Relaxed structures from a DFT study of these cases:
- the reaction AlMe3 → AlC2H6* + CH3* (AlMe3 = trimethylaluminium) on amorphous SiO2 with 4.1 OH per nm²
- the reaction O-H* + AlMe3 → O-AlMe2* + CH4 (AlMe3 = trimethylaluminium) on amorphous SiO2 with 4.1 OH per nm²
- trimethylaluminium adsorbed on amorphous SiO2 with 4.1 OH per nm²

They can include metastable forms and reference structures, such as a clean host or a free molecule. Learned potentials proposed many of the starting structures, and made any amorphous part.

A slab (AlC3H21O60Si29), relaxed in r2SCAN+rVV10 with the first 34 atoms held:
114
Lattice="12.0481 0 0 -0.1842 12.0409 0 0 0 30" pbc="T T F"
H 6.495 8.504 6
H 1.397 2.37 6.221
H 5.891 4.253 6.189
H 11.44 11.547 6.236
O 0.269 11.59 6.618
O 0.771 2.226 6.933
O 8.161 3.645 7.092
H 10.634 4.226 7.212
Si 6.606 3.958 7.436
Si 6.571 8.685 7.449
Si 0.771 0.764 7.654
O 7.192 10.182 7.744
H 2.94 4.14 7.884
Si 9.444 3.98 8.027
O 5.941 2.668 8.148
O 7.549 7.546 8.092
O 5.076 8.57 8.086
O 2.237 0.405 8.21
O 6.488 5.182 8.481
O 9.145 0.083 8.704
O 11.695 0.874 8.784
O 9.067 5.368 8.81
O 3.884 10.753 8.875
O 9.703 2.679 8.951
Si 7.654 6.183 8.968
Si 7.948 10.878 9
Si 3.326 0.06 9.346
Si 10.2 1.178 9.301
Si 4.285 9.267 9.312
O 8.806 9.659 9.647
O 2.968 8.441 9.835
O 6.863 11.426 10.101
O 5.329 9.28 10.562
O 2.308 11.819 10.685
Si 3.009 4.298 9.331
O 3.011 5.894 9.467
O 4.473 1.164 9.663
Si 5.361 2.518 9.665
O 4.377 3.747 9.988
O 1.8 3.599 10.156
O 7.311 6.418 10.534
Si 2.851 7.024 10.579
O 6.533 2.646 10.795
O 10.335 1.083 10.903
Si 9.214 9.463 11.208
O 1.411 6.79 11.291
O 10.713 9.955 11.472
O 11.728 3.263 11.553
O 4.134 7.038 11.586
Si 1.295 3.31 11.671
O 8.999 7.95 11.707
Si 7.121 11.47 11.713
O 9.054 3.17 11.779
Si 10.46 2.341 11.926
Si 4.958 8.413 11.918
Si 7.609 2.45 11.988
Si 7.647 7.089 11.959
Si 2.003 0.284 12.135
O 7.913 0.87 12.059
O 8.22 10.373 12.087
O 1.95 1.917 12.215
O 0.329 11.778 12.337
O 6.408 8.011 12.493
O 1.687 4.569 12.65
Si 1.18 6.12 12.756
Si 11.443 10.554 12.783
O 5.903 11.245 12.763
O 3.969 9.267 12.863
O 7.915 6.046 13.164
O 0.264 9.306 13.335
O 2.749 11.628 13.264
O 10.738 1.799 13.412
O 11.715 6.143 13.359
O 7.132 2.813 13.503
O 1.97 7.161 13.735
O 10.389 11.199 13.841
Si 3.357 10.29 13.961
Si 1.182 8.456 14.368
Si 5.944 11.291 14.407
Si 10.315 0.642 14.467
Si 8.229 6.474 14.71
O 9.697 7.177 14.728
O 8.76 0.978 14.786
Si 7.4 1.851 14.794
Si 11.196 6.624 14.841
O 6.212 0.778 14.914
O 2.287 9.498 14.893
O 4.539 10.732 14.946
O 7.149 10.345 14.954
H 7.063 8.363 15.103
O 7.12 7.429 15.357
O 0.147 7.775 15.423
O 8.334 5.111 15.621
O 11.203 0.69 15.808
H 7.564 10.633 15.778
H 7.601 3.774 15.931
O 11.09 5.36 15.863
H 9.223 4.984 15.999
O 7.367 2.812 16.121
H 11.842 5.013 16.346
H 10.983 1.332 16.491
H 10.243 3.049 16.794
H 8.454 11.856 17.203
H 6.687 11.97 17.451
C 7.848 0.269 17.813
C 9.878 2.919 17.822
Al 7.999 2.246 17.913
H 10.577 2.249 18.339
H 9.999 3.896 18.302
H 7.775 11.885 18.816
H 6.79 4.293 18.914
H 5.743 2.882 18.995
C 6.78 3.214 19.102
H 7.044 3.082 20.156

A slab (AlC3H21O60Si29), relaxed in r2SCAN+rVV10 with the first 34 atoms held:
114
Lattice="12.0481 0 0 -0.1842 12.0409 0 0 0 30" pbc="T T F"
H 6.495 8.504 6
H 1.397 2.37 6.221
H 5.891 4.253 6.189
H 11.44 11.547 6.236
O 0.269 11.59 6.618
O 0.771 2.226 6.933
O 8.161 3.645 7.092
H 10.634 4.226 7.212
Si 6.606 3.958 7.436
Si 6.571 8.685 7.449
Si 0.771 0.764 7.654
O 7.192 10.182 7.744
H 2.94 4.14 7.884
Si 9.444 3.98 8.027
O 5.941 2.668 8.148
O 7.549 7.546 8.092
O 5.076 8.57 8.086
O 2.237 0.405 8.21
O 6.488 5.182 8.481
O 9.145 0.083 8.704
O 11.695 0.874 8.784
O 9.067 5.368 8.81
O 3.884 10.753 8.875
O 9.703 2.679 8.951
Si 7.654 6.183 8.968
Si 7.948 10.878 9
Si 3.326 0.06 9.346
Si 10.2 1.178 9.301
Si 4.285 9.267 9.312
O 8.806 9.659 9.647
O 2.968 8.441 9.835
O 6.863 11.426 10.101
O 5.329 9.28 10.562
O 2.308 11.819 10.685
Si 2.946 4.277 9.349
O 3.004 5.874 9.48
Si 5.325 2.519 9.627
O 4.476 1.148 9.656
O 4.309 3.702 10.003
O 1.718 3.582 10.18
O 6.598 2.667 10.598
O 7.394 6.439 10.552
Si 2.894 7.017 10.591
O 10.283 1.091 10.917
Si 9.323 9.52 11.176
O 10.899 9.82 11.318
O 1.504 6.727 11.367
O 4.198 7.047 11.57
Si 1.269 3.24 11.714
Si 7.212 11.559 11.7
O 11.698 3.139 11.763
O 9.002 3.232 11.807
O 9.039 8.051 11.755
Si 7.512 2.573 11.906
Si 5.021 8.415 11.918
Si 10.337 2.297 12.009
Si 7.725 7.129 11.975
O 8.468 10.598 12.035
O 7.834 1.006 12.121
Si 2.027 0.231 12.158
O 1.947 1.854 12.237
O 0.372 11.667 12.422
O 6.477 8.045 12.475
Si 11.76 10.201 12.639
O 1.739 4.465 12.686
O 6.017 11.25 12.749
Si 1.306 6.026 12.819
O 0.871 9.089 12.9
O 4.087 9.27 12.906
O 6.679 3.128 13.168
O 8.028 6.142 13.213
O 2.843 11.633 13.265
O 11.836 6.124 13.389
O 10.33 1.694 13.516
O 2.189 6.966 13.833
Si 3.517 10.334 13.977
H 10.059 11.176 14.048
C 10.705 10.309 14.148
Si 1.475 8.378 14.249
H 10.123 9.414 14.361
Si 6.076 11.517 14.374
Si 6.799 2.579 14.695
O 6.329 1.038 14.752
Si 8.301 6.618 14.765
O 9.852 7.095 14.829
Si 11.392 6.641 14.891
O 2.461 9.488 14.893
H 11.463 10.43 14.938
O 4.704 10.869 14.927
Si 9.8 1.908 15.04
O 7.353 10.746 15.015
O 8.395 2.709 15.066
H 7.453 8.73 15.079
O 0.251 7.967 15.234
O 7.338 7.792 15.281
H 8.045 11.329 15.375
H 8.445 4.533 15.6
H 0.845 0.609 15.724
O 5.909 3.419 15.726
O 9.629 0.499 15.788
O 10.844 2.9 15.83
O 7.997 5.375 15.761
H 6.238 4.306 15.93
H 11.289 4.658 15.957
O 11.689 5.541 16.021
H 11.687 2.508 16.081
Al 10.576 11.444 16.548
C 0.518 0.141 16.662
H 1.077 11.413 16.889
H 8.89 9.587 17.095
H 0.612 0.893 17.455
H 10.534 9.103 17.503
C 9.835 9.944 17.51
H 9.649 10.191 18.56

A slab (AlC3H21O60Si29), relaxed in r2SCAN+rVV10 with the first 34 atoms held:
114
Lattice="12.0481 0 0 -0.1842 12.0409 0 0 0 30" pbc="T T F"
H 6.495 8.504 6
H 1.397 2.37 6.221
H 5.891 4.253 6.189
H 11.44 11.547 6.236
O 0.269 11.59 6.618
O 0.771 2.226 6.933
O 8.161 3.645 7.092
H 10.634 4.226 7.212
Si 6.606 3.958 7.436
Si 6.571 8.685 7.449
Si 0.771 0.764 7.654
O 7.192 10.182 7.744
H 2.94 4.14 7.884
Si 9.444 3.98 8.027
O 5.941 2.668 8.148
O 7.549 7.546 8.092
O 5.076 8.57 8.086
O 2.237 0.405 8.21
O 6.488 5.182 8.481
O 9.145 0.083 8.704
O 11.695 0.874 8.784
O 9.067 5.368 8.81
O 3.884 10.753 8.875
O 9.703 2.679 8.951
Si 7.654 6.183 8.968
Si 7.948 10.878 9
Si 3.326 0.06 9.346
Si 10.2 1.178 9.301
Si 4.285 9.267 9.312
O 8.806 9.659 9.647
O 2.968 8.441 9.835
O 6.863 11.426 10.101
O 5.329 9.28 10.562
O 2.308 11.819 10.685
Si 3.012 4.296 9.332
O 3.006 5.892 9.465
O 4.472 1.165 9.662
Si 5.364 2.517 9.667
O 4.384 3.749 9.988
O 1.808 3.593 10.161
O 7.315 6.419 10.534
Si 2.849 7.022 10.578
O 6.534 2.63 10.803
O 10.346 1.087 10.902
Si 9.203 9.468 11.212
O 1.409 6.789 11.292
O 10.696 9.975 11.485
O 11.734 3.265 11.555
O 4.135 7.031 11.579
Si 1.301 3.308 11.676
O 8.997 7.956 11.713
Si 7.11 11.485 11.705
O 9.055 3.173 11.778
Si 10.462 2.346 11.924
Si 4.959 8.405 11.913
O 7.951 0.864 12.047
Si 7.617 2.44 11.995
Si 7.649 7.084 11.961
Si 2.015 0.28 12.143
O 8.192 10.366 12.099
O 1.954 1.914 12.221
O 0.34 11.776 12.364
O 6.407 8.003 12.49
O 1.688 4.571 12.653
O 5.872 11.309 12.732
Si 1.179 6.121 12.759
Si 11.439 10.558 12.796
O 3.969 9.261 12.853
O 7.923 6.04 13.16
O 0.249 9.304 13.346
O 2.772 11.626 13.268
O 10.735 1.803 13.411
O 11.714 6.146 13.364
O 7.143 2.778 13.513
O 1.968 7.166 13.734
O 10.368 11.2 13.851
Si 3.374 10.282 13.962
Si 1.182 8.458 14.373
Si 5.96 11.269 14.384
Si 10.334 0.658 14.483
H 8.035 10.421 14.551
Si 8.233 6.46 14.711
O 9.694 7.184 14.727
O 8.776 0.959 14.815
Si 7.408 1.83 14.82
Si 11.195 6.628 14.847
O 6.24 0.738 14.932
O 2.289 9.503 14.887
O 7.139 10.261 14.871
O 4.578 10.683 14.943
H 7.033 8.329 15.174
O 7.106 7.382 15.368
O 0.149 7.778 15.429
O 8.361 5.086 15.594
O 11.26 0.701 15.793
H 7.597 3.777 15.902
O 11.093 5.364 15.868
H 9.241 4.966 15.995
O 7.354 2.822 16.116
H 11.833 5.052 16.392
H 11.057 1.333 16.494
H 10.216 3.01 16.752
H 7.997 11.887 17.353
C 9.893 2.876 17.794
H 6.534 0.216 17.858
C 7.586 0.456 18.042
Al 7.955 2.387 17.962
H 10.535 2.111 18.251
H 10.141 3.813 18.305
H 6.996 4.678 18.672
H 7.811 0.079 19.046
H 5.804 3.416 18.956
C 6.873 3.643 19.008
H 7.143 3.632 20.069

A slab (AlC3H21O60Si29), relaxed in r2SCAN+rVV10 with the first 34 atoms held:
114
Lattice="12.0481 0 0 -0.1842 12.0409 0 0 0 30" pbc="T T F"
H 6.495 8.504 6
H 1.397 2.37 6.221
H 5.891 4.253 6.189
H 11.44 11.547 6.236
O 0.269 11.59 6.618
O 0.771 2.226 6.933
O 8.161 3.645 7.092
H 10.634 4.226 7.212
Si 6.606 3.958 7.436
Si 6.571 8.685 7.449
Si 0.771 0.764 7.654
O 7.192 10.182 7.744
H 2.94 4.14 7.884
Si 9.444 3.98 8.027
O 5.941 2.668 8.148
O 7.549 7.546 8.092
O 5.076 8.57 8.086
O 2.237 0.405 8.21
O 6.488 5.182 8.481
O 9.145 0.083 8.704
O 11.695 0.874 8.784
O 9.067 5.368 8.81
O 3.884 10.753 8.875
O 9.703 2.679 8.951
Si 7.654 6.183 8.968
Si 7.948 10.878 9
Si 3.326 0.06 9.346
Si 10.2 1.178 9.301
Si 4.285 9.267 9.312
O 8.806 9.659 9.647
O 2.968 8.441 9.835
O 6.863 11.426 10.101
O 5.329 9.28 10.562
O 2.308 11.819 10.685
Si 2.945 4.277 9.349
O 3.004 5.875 9.48
Si 5.325 2.519 9.627
O 4.476 1.148 9.656
O 4.309 3.703 10.003
O 1.718 3.582 10.181
O 6.598 2.668 10.598
O 7.395 6.439 10.552
Si 2.894 7.017 10.591
O 10.284 1.091 10.917
Si 9.324 9.521 11.175
O 10.901 9.82 11.317
O 1.505 6.727 11.368
O 4.197 7.047 11.57
Si 1.269 3.24 11.715
Si 7.214 11.559 11.7
O 11.698 3.14 11.764
O 9.002 3.233 11.807
O 9.04 8.052 11.755
Si 7.513 2.574 11.906
Si 5.022 8.415 11.918
Si 10.337 2.297 12.009
Si 7.725 7.13 11.975
O 8.47 10.6 12.035
O 7.834 1.006 12.121
Si 2.028 0.23 12.158
O 1.946 1.854 12.237
O 0.373 11.666 12.424
O 6.477 8.045 12.475
Si 11.761 10.2 12.639
O 1.739 4.464 12.687
Si 1.307 6.026 12.821
O 6.02 11.249 12.751
O 0.873 9.088 12.9
O 4.088 9.271 12.906
O 6.68 3.129 13.169
O 8.029 6.144 13.213
O 2.846 11.634 13.264
O 11.838 6.123 13.393
O 10.329 1.692 13.515
O 2.192 6.966 13.833
Si 3.519 10.335 13.977
C 10.703 10.302 14.146
H 10.059 11.171 14.052
Si 1.477 8.379 14.249
H 10.118 9.408 14.351
Si 6.079 11.517 14.376
Si 6.8 2.58 14.696
O 6.331 1.039 14.752
Si 8.303 6.619 14.766
O 9.854 7.097 14.829
Si 11.393 6.644 14.894
O 2.463 9.489 14.892
H 11.457 10.412 14.942
O 4.706 10.87 14.927
Si 9.803 1.911 15.038
O 7.356 10.749 15.018
O 8.396 2.71 15.068
H 7.455 8.733 15.082
O 0.254 7.969 15.235
O 7.341 7.795 15.283
H 8.048 11.333 15.378
H 8.445 4.534 15.598
H 0.845 0.614 15.653
O 5.91 3.419 15.727
O 9.635 0.503 15.79
O 10.848 2.907 15.82
O 7.999 5.376 15.761
H 6.238 4.306 15.932
H 11.712 2.533 16.021
H 11.28 4.668 15.969
O 11.688 5.547 16.027
Al 10.599 11.46 16.54
C 0.543 0.16 16.606
H 1.108 11.436 16.826
H 8.984 9.538 17.073
H 0.655 0.923 17.385
C 9.882 9.964 17.527
H 10.622 9.163 17.601
H 9.615 10.247 18.551

A slab (AlC3H21O60Si29), relaxed in r2SCAN+rVV10 with the first 34 atoms held:
114
Lattice="12.0481 0 0 -0.1842 12.0409 0 0 0 30" pbc="T T F"
H 6.495 8.504 6
H 1.397 2.37 6.221
H 5.891 4.253 6.189
H 11.44 11.547 6.236
O 0.269 11.59 6.618
O 0.771 2.226 6.933
O 8.161 3.645 7.092
H 10.634 4.226 7.212
Si 6.606 3.958 7.436
Si 6.571 8.685 7.449
Si 0.771 0.764 7.654
O 7.192 10.182 7.744
H 2.94 4.14 7.884
Si 9.444 3.98 8.027
O 5.941 2.668 8.148
O 7.549 7.546 8.092
O 5.076 8.57 8.086
O 2.237 0.405 8.21
O 6.488 5.182 8.481
O 9.145 0.083 8.704
O 11.695 0.874 8.784
O 9.067 5.368 8.81
O 3.884 10.753 8.875
O 9.703 2.679 8.951
Si 7.654 6.183 8.968
Si 7.948 10.878 9
Si 3.326 0.06 9.346
Si 10.2 1.178 9.301
Si 4.285 9.267 9.312
O 8.806 9.659 9.647
O 2.968 8.441 9.835
O 6.863 11.426 10.101
O 5.329 9.28 10.562
O 2.308 11.819 10.685
Si 3.012 4.296 9.332
O 3.004 5.892 9.465
O 4.472 1.165 9.661
Si 5.364 2.517 9.667
O 4.384 3.75 9.987
O 1.808 3.591 10.16
O 7.317 6.419 10.534
Si 2.848 7.022 10.578
O 6.534 2.631 10.802
O 10.347 1.087 10.902
Si 9.204 9.469 11.212
O 1.408 6.79 11.293
O 10.697 9.977 11.485
O 11.734 3.265 11.555
O 4.135 7.031 11.579
Si 1.301 3.308 11.676
O 8.998 7.957 11.713
Si 7.109 11.485 11.705
O 9.055 3.173 11.777
Si 10.462 2.346 11.924
Si 4.959 8.405 11.913
O 7.95 0.864 12.048
Si 7.617 2.44 11.995
Si 7.65 7.084 11.962
Si 2.016 0.28 12.144
O 8.193 10.367 12.099
O 1.955 1.913 12.221
O 0.341 11.775 12.367
O 6.408 8.003 12.489
O 1.69 4.571 12.651
O 5.872 11.308 12.73
Si 1.179 6.121 12.76
Si 11.438 10.559 12.798
O 3.969 9.26 12.853
O 7.926 6.042 13.162
O 0.246 9.302 13.348
O 2.775 11.626 13.268
O 10.734 1.803 13.411
O 11.717 6.142 13.369
O 7.143 2.78 13.512
O 1.97 7.168 13.733
O 10.364 11.202 13.85
Si 3.375 10.281 13.962
Si 1.182 8.458 14.374
Si 5.962 11.268 14.383
Si 10.333 0.659 14.484
H 8.034 10.412 14.522
Si 8.235 6.462 14.714
O 9.697 7.183 14.733
O 8.776 0.965 14.819
Si 7.406 1.832 14.82
O 6.239 0.738 14.927
Si 11.196 6.625 14.852
O 2.289 9.504 14.887
O 7.145 10.264 14.867
O 4.581 10.681 14.943
H 7.039 8.335 15.177
O 7.108 7.387 15.367
O 0.151 7.775 15.431
O 8.356 5.088 15.596
O 11.262 0.703 15.791
H 7.586 3.778 15.903
O 11.09 5.364 15.876
H 9.232 4.967 16.004
O 7.344 2.824 16.116
H 11.843 5.007 16.35
H 11.055 1.332 16.494
H 10.19 2.995 16.753
H 7.925 11.889 17.375
C 9.879 2.853 17.798
H 6.468 0.26 17.862
Al 7.934 2.394 17.97
C 7.524 0.472 18.057
H 10.511 2.069 18.236
H 10.151 3.777 18.318
H 7.012 4.711 18.645
H 5.799 3.474 18.951
C 6.872 3.683 18.998
H 7.728 0.091 19.064
H 7.143 3.684 20.058

A slab (AlC3H21O60Si29), relaxed in r2SCAN+rVV10 with the first 34 atoms held:
114
Lattice="12.0481 0 0 -0.1842 12.0409 0 0 0 30" pbc="T T F"
H 6.495 8.504 6
H 1.397 2.37 6.221
H 5.891 4.253 6.189
H 11.44 11.547 6.236
O 0.269 11.59 6.618
O 0.771 2.226 6.933
O 8.161 3.645 7.092
H 10.634 4.226 7.212
Si 6.606 3.958 7.436
Si 6.571 8.685 7.449
Si 0.771 0.764 7.654
O 7.192 10.182 7.744
H 2.94 4.14 7.884
Si 9.444 3.98 8.027
O 5.941 2.668 8.148
O 7.549 7.546 8.092
O 5.076 8.57 8.086
O 2.237 0.405 8.21
O 6.488 5.182 8.481
O 9.145 0.083 8.704
O 11.695 0.874 8.784
O 9.067 5.368 8.81
O 3.884 10.753 8.875
O 9.703 2.679 8.951
Si 7.654 6.183 8.968
Si 7.948 10.878 9
Si 3.326 0.06 9.346
Si 10.2 1.178 9.301
Si 4.285 9.267 9.312
O 8.806 9.659 9.647
O 2.968 8.441 9.835
O 6.863 11.426 10.101
O 5.329 9.28 10.562
O 2.308 11.819 10.685
Si 3.013 4.298 9.331
O 3.003 5.893 9.466
O 4.471 1.166 9.662
Si 5.361 2.518 9.665
O 4.386 3.753 9.986
O 1.812 3.586 10.157
O 7.332 6.407 10.543
Si 2.842 7.023 10.579
O 6.531 2.633 10.8
O 10.35 1.085 10.901
Si 9.198 9.472 11.216
O 1.4 6.789 11.286
O 11.74 3.264 11.548
O 10.69 9.981 11.491
O 4.126 7.034 11.583
O 9.062 3.187 11.736
Si 1.307 3.308 11.674
O 8.998 7.961 11.724
Si 7.11 11.493 11.705
Si 10.463 2.356 11.908
Si 4.956 8.405 11.912
O 7.961 0.871 12.039
Si 7.632 2.448 11.974
Si 7.653 7.084 11.97
Si 2.012 0.28 12.142
O 8.183 10.368 12.1
O 1.959 1.914 12.222
O 0.334 11.783 12.358
O 6.405 8.003 12.478
O 1.692 4.573 12.644
O 5.865 11.346 12.731
Si 1.165 6.119 12.753
Si 11.441 10.561 12.798
O 3.979 9.265 12.861
O 7.916 6.074 13.207
O 2.76 11.618 13.27
O 10.7 1.823 13.403
O 11.702 6.141 13.355
O 0.251 9.31 13.351
O 7.194 2.798 13.5
O 1.961 7.162 13.727
O 10.38 11.21 13.859
Si 3.368 10.278 13.966
Si 1.17 8.447 14.376
Si 5.937 11.334 14.382
Si 10.347 0.671 14.479
Si 8.165 6.572 14.746
H 8.053 10.67 14.695
O 8.773 0.908 14.824
Si 7.444 1.844 14.803
O 9.709 7.047 14.835
O 6.224 0.807 14.923
Si 11.228 6.541 14.886
O 2.291 9.487 14.889
O 7.155 10.383 14.896
O 4.572 10.714 14.939
H 7.189 8.64 15.095
O 7.171 7.689 15.301
O 0.142 7.758 15.427
O 7.898 5.287 15.73
O 11.29 0.754 15.771
H 7.629 3.831 15.815
O 11.301 5.257 15.866
O 7.48 2.859 16.073
H 0.042 5.097 16.387
H 11.059 1.347 16.499
H 7.693 5.523 16.649
H 10.25 2.926 17.259
H 7.014 0.18 17.86
H 10.025 1.319 18.038
Al 7.792 2.643 18.005
H 5.624 1.224 18.125
C 9.76 2.382 18.079
H 6.303 4.814 18.107
C 6.674 1.076 18.393
H 7.985 5.211 18.539
C 7.204 4.44 18.609
H 10.204 2.77 19.001
H 6.694 0.818 19.456
H 6.945 4.417 19.672

A slab (H12O60Si29), relaxed in r2SCAN+rVV10 with the first 34 atoms held:
101
Lattice="12.0481 0 0 -0.1842 12.0409 0 0 0 30" pbc="T T F"
H 6.495 8.504 6
H 1.397 2.37 6.221
H 5.891 4.253 6.189
H 11.44 11.547 6.236
O 0.269 11.59 6.618
O 0.771 2.226 6.933
O 8.161 3.645 7.092
H 10.634 4.226 7.212
Si 6.606 3.958 7.436
Si 6.571 8.685 7.449
Si 0.771 0.764 7.654
O 7.192 10.182 7.744
H 2.94 4.14 7.884
Si 9.444 3.98 8.027
O 5.941 2.668 8.148
O 7.549 7.546 8.092
O 5.076 8.57 8.086
O 2.237 0.405 8.21
O 6.488 5.182 8.481
O 9.145 0.083 8.704
O 11.695 0.874 8.784
O 9.067 5.368 8.81
O 3.884 10.753 8.875
O 9.703 2.679 8.951
Si 7.654 6.183 8.968
Si 7.948 10.878 9
Si 3.326 0.06 9.346
Si 10.2 1.178 9.301
Si 4.285 9.267 9.312
O 8.806 9.659 9.647
O 2.968 8.441 9.835
O 6.863 11.426 10.101
O 5.329 9.28 10.562
O 2.308 11.819 10.685
Si 3.017 4.295 9.329
O 3.017 5.892 9.454
O 4.471 1.164 9.66
Si 5.367 2.515 9.67
O 4.385 3.747 9.988
O 1.809 3.597 10.158
O 7.322 6.419 10.536
Si 2.854 7.018 10.568
O 6.53 2.624 10.81
O 10.352 1.095 10.902
Si 9.196 9.473 11.215
O 1.409 6.78 11.271
O 11.731 3.276 11.55
O 10.682 9.996 11.502
O 4.136 7.026 11.574
Si 1.299 3.308 11.67
O 9.001 7.96 11.715
Si 7.106 11.491 11.705
O 9.043 3.18 11.777
Si 10.453 2.363 11.914
Si 4.961 8.4 11.91
O 7.966 0.862 12.034
Si 7.609 2.435 12.011
Si 7.655 7.083 11.966
Si 2.011 0.279 12.143
O 8.179 10.362 12.104
O 1.949 1.913 12.218
O 0.335 11.781 12.374
O 6.407 7.998 12.49
O 1.689 4.568 12.651
Si 1.179 6.119 12.738
O 5.863 11.323 12.725
O 3.964 9.253 12.846
Si 11.426 10.573 12.815
O 7.94 6.051 13.17
O 11.713 6.139 13.34
O 2.765 11.619 13.268
O 10.728 1.828 13.405
O 0.225 9.31 13.366
O 7.132 2.758 13.522
O 1.964 7.17 13.711
O 10.369 11.223 13.885
Si 3.37 10.272 13.956
Si 1.173 8.449 14.366
Si 5.951 11.278 14.377
Si 10.3 0.7 14.473
H 8.012 10.411 14.478
Si 8.235 6.46 14.73
O 8.741 0.929 14.806
Si 11.195 6.6 14.831
O 9.704 7.181 14.757
O 6.222 0.729 14.949
Si 7.382 1.85 14.874
O 2.281 9.495 14.882
O 7.136 10.265 14.855
O 4.574 10.669 14.936
H 7.026 8.34 15.131
O 7.11 7.404 15.367
O 0.153 7.746 15.421
O 8.342 5.11 15.631
O 11.246 0.958 15.761
O 11.109 5.307 15.825
H 11.839 4.689 15.898
H 9.249 4.924 15.925
H 7.536 3.697 16.07
O 7.318 2.752 16.186
H 11.056 0.496 16.579

A slab (H12O60Si29), relaxed in r2SCAN+rVV10 with the first 34 atoms held:
101
Lattice="12.0481 0 0 -0.1842 12.0409 0 0 0 30" pbc="T T F"
H 6.495 8.504 6
H 1.397 2.37 6.221
H 5.891 4.253 6.189
H 11.44 11.547 6.235
O 0.269 11.591 6.618
O 0.771 2.226 6.933
O 8.161 3.645 7.092
H 10.633 4.226 7.212
Si 6.606 3.958 7.436
Si 6.571 8.685 7.449
Si 0.771 0.764 7.654
O 7.192 10.182 7.744
H 2.94 4.14 7.884
Si 9.444 3.98 8.027
O 5.941 2.668 8.148
O 7.549 7.546 8.092
O 5.076 8.57 8.086
O 2.237 0.405 8.21
O 6.488 5.182 8.481
O 9.145 0.083 8.704
O 11.695 0.874 8.784
O 9.067 5.368 8.81
O 3.884 10.753 8.875
O 9.703 2.679 8.951
Si 7.654 6.183 8.968
Si 7.948 10.878 9.001
Si 3.326 0.06 9.346
Si 10.2 1.178 9.301
Si 4.285 9.267 9.312
O 8.806 9.659 9.647
O 2.968 8.441 9.835
O 6.863 11.426 10.101
O 5.329 9.28 10.562
O 2.308 11.819 10.685
Si 3.014 4.297 9.33
O 3.009 5.893 9.465
O 4.471 1.166 9.661
Si 5.364 2.517 9.666
O 4.386 3.751 9.986
O 1.811 3.588 10.155
O 7.329 6.398 10.546
Si 2.844 7.022 10.577
O 6.533 2.633 10.799
O 10.36 1.094 10.9
Si 9.194 9.473 11.217
O 1.403 6.787 11.286
O 11.737 3.279 11.55
O 10.687 9.976 11.501
O 4.127 7.036 11.583
O 9.058 3.194 11.748
Si 1.305 3.312 11.672
O 8.994 7.958 11.714
Si 7.113 11.502 11.705
Si 10.461 2.366 11.906
Si 4.956 8.406 11.911
O 7.983 0.874 12.009
Si 7.628 2.445 11.981
Si 7.65 7.083 11.967
Si 2.007 0.28 12.14
O 8.177 10.365 12.102
O 1.948 1.913 12.219
O 0.332 11.776 12.358
O 6.404 8.001 12.479
O 1.698 4.572 12.644
O 5.872 11.376 12.737
Si 1.178 6.119 12.755
Si 11.446 10.551 12.805
O 3.987 9.273 12.861
O 7.92 6.092 13.223
O 2.756 11.621 13.27
O 10.712 1.827 13.4
O 11.715 6.147 13.355
O 0.262 9.303 13.353
O 7.171 2.776 13.499
O 1.98 7.163 13.721
O 10.391 11.196 13.877
Si 3.371 10.285 13.965
Si 1.187 8.44 14.377
Si 5.938 11.355 14.389
Si 10.327 0.666 14.455
Si 8.201 6.649 14.734
O 9.713 7.235 14.737
H 8.038 10.635 14.67
O 8.753 0.881 14.765
Si 7.444 1.865 14.84
Si 11.191 6.595 14.85
O 2.3 9.487 14.892
O 7.138 10.369 14.892
O 4.57 10.726 14.94
O 6.227 0.808 14.966
H 7.113 8.64 15.111
O 7.141 7.687 15.323
O 0.159 7.746 15.424
O 11.253 0.766 15.772
O 11.175 5.302 15.824
O 8.138 5.389 15.803
H 7.717 3.753 15.925
O 7.531 2.817 16.12
H 11.319 1.605 16.231
H 10.309 5.063 16.172
H 7.678 5.666 16.605
